Relaxed point defects in La3Ni4O12 (R-3c)

Each is one defect in a periodic cell, named by the atoms that it adds and removes. Nearby atoms may have rearranged, and its site needn't be the most stable one. Unless it was free, the lattice is the bulk crystal's, which may come from another functional.

One O vacancy (La12Ni16O47, net moment 6.1 μB), relaxed in r2SCAN:
75
Lattice="5.3547 -3.0915 8.7296 -5.3547 -3.0915 8.7296 0 0 -26.1889" pbc="T T T"
Ni 2.651 -1.537 -21.83
O 1.372 -0.878 -20.606
Ni -0.015 -0.01 -19.657
O -0.104 -1.617 -18.671
La -2.639 -1.553 -18.516
Ni 0.013 -3.084 -17.442
O -1.439 -2.443 -16.374
O 3.887 -2.426 -16.369
O 1.392 -2.482 -16.212
O -2.59 -3.092 -14.186
La -0.113 -3.092 -14.186
O 1.389 -0.98 -14.086
Ni 0.014 -0.015 -13.107
O 1.392 -3.701 -12.16
O 0.028 -1.62 -12.107
O 3.887 -3.757 -12.003
O -1.439 -3.74 -11.998
Ni 0.013 -3.099 -10.93
La -2.639 -4.63 -9.856
O -3.924 -2.375 -9.91
O -1.386 -2.382 -9.864
O 1.415 -2.489 -9.809
O -0.104 -4.566 -9.701
Ni -0.015 -6.173 -8.714
Ni 2.697 -1.561 -8.719
O 1.372 -5.305 -7.765
La 0.043 -3.056 -7.662
O -2.464 -3.047 -7.67
O 2.594 -3.092 -7.638
O 1.418 -0.84 -7.481
Ni -2.711 -4.509 -6.638
Ni 2.651 -4.646 -6.541
O -0.1 -1.634 -5.562
O 1.371 -3.71 -5.514
La 2.717 -1.583 -5.46
O -1.471 -3.89 -5.354
O 3.915 -3.9 -5.336
Ni -0.014 -3.101 -4.379
O 1.432 -2.387 -3.356
La 2.669 -4.625 -3.255
O 3.971 -2.338 -3.346
La -2.704 -4.573 -3.184
O -1.37 -2.451 -3.225
O 0.097 -4.548 -3.148
Ni 2.673 -1.568 -2.167
O -1.372 -5.322 -1.201
O -2.624 -3.092 -1.091
La -0.012 -3.092 -1.091
O 2.469 -3.092 -1.091
O -1.372 -0.861 -0.981
Ni 2.673 -4.615 -0.015
O -1.37 -3.732 1.042
La -2.704 -1.61 1.002
O 0.097 -1.635 0.965
La 2.669 -1.558 1.073
O 1.432 -3.796 1.174
O 3.971 -3.845 1.164
Ni -0.014 -3.082 2.197
O -1.471 -2.293 3.172
O 3.915 -2.283 3.154
La 2.717 -4.6 3.278
O 1.371 -2.473 3.332
O -0.1 -4.55 3.38
Ni -2.711 -1.674 4.455
O 1.418 -5.344 5.299
O -2.464 -3.136 5.487
La 0.043 -3.127 5.48
O 2.594 -3.091 5.456
Ni 2.697 -4.622 6.537
O 1.415 -3.694 7.626
O -3.924 -3.808 7.728
O -1.386 -3.801 7.682
O 0.028 -4.563 9.924
Ni 0.014 -6.168 10.925
O 1.389 -5.203 11.904
